Relaxed crystal structures

CoNi2Al4 (P4/mmm), relaxed in r2SCAN:
{"group": "P4/mmm", "cell": {"a": 4.039, "c": 5.589}, "sites": [["Ni", "1a", 0, 0, 0], ["Co", "1b", 0, 0, 0.5], ["Ni", "1c", 0.5, 0.5, 0], ["Al", "4i", 0, 0.5, 0.2601]]}

ScCoAl4Si (P4/mmm), relaxed in r2SCAN:
{"group": "P4/mmm", "cell": {"a": 4.054, "c": 6.582}, "sites": [["Sc", "1a", 0, 0, 0], ["Co", "1b", 0, 0, 0.5], ["Si", "1c", 0.5, 0.5, 0], ["Al", "4i", 0, 0.5, 0.3048]]}

PuCoGa5 (P4/mmm), relaxed in r2SCAN:
{"group": "P4/mmm", "cell": {"a": 4.195, "c": 6.811}, "sites": [["Pu", "1a", 0, 0, 0], ["Co", "1b", 0, 0, 0.5], ["Ga", "1c", 0.5, 0.5, 0], ["Ga", "4i", 0, 0.5, 0.3112]]}

ScCoGaAl4 (P4/mmm), relaxed in r2SCAN:
{"group": "P4/mmm", "cell": {"a": 4.089, "c": 6.616}, "sites": [["Sc", "1a", 0, 0, 0], ["Co", "1b", 0, 0, 0.5], ["Ga", "1c", 0.5, 0.5, 0], ["Al", "4i", 0, 0.5, 0.3058]]}

CoNi2Al4 (P4/mmm), relaxed in r2SCAN:
{"group": "P4/mmm", "cell": {"a": 4, "c": 5.717}, "sites": [["Ni", "1a", 0, 0, 0], ["Ni", "1b", 0, 0, 0.5], ["Co", "1c", 0.5, 0.5, 0], ["Al", "4i", 0, 0.5, 0.2569]]}

ZrCoGaAl4 (I4mm), relaxed in r2SCAN:
{"group": "I4mm", "cell": {"a": 3.977, "c": 14.35}, "sites": [["Zr", "2a", 0, 0, 0], ["Ga", "2a", 0, 0, 0.4952], ["Co", "2a", 0, 0, 0.2306], ["Al", "4b", 0, 0.5, 0.1472], ["Al", "4b", 0, 0.5, 0.3364]]}

ZrCoGaAl4 (Pmm2), relaxed in r2SCAN:
{"group": "Pmm2", "cell": {"a": 4.084, "b": 4.089, "c": 6.658}, "sites": [["Zr", "1a", 0, 0, 0], ["Co", "1a", 0, 0, 0.4976], ["Al", "1d", 0.5, 0.5, -0.0071], ["Ga", "1b", 0, 0.5, 0.3002], ["Al", "1b", 0, 0.5, 0.6868], ["Al", "1c", 0.5, 0, 0.3059], ["Al", "1c", 0.5, 0, 0.6925]]}
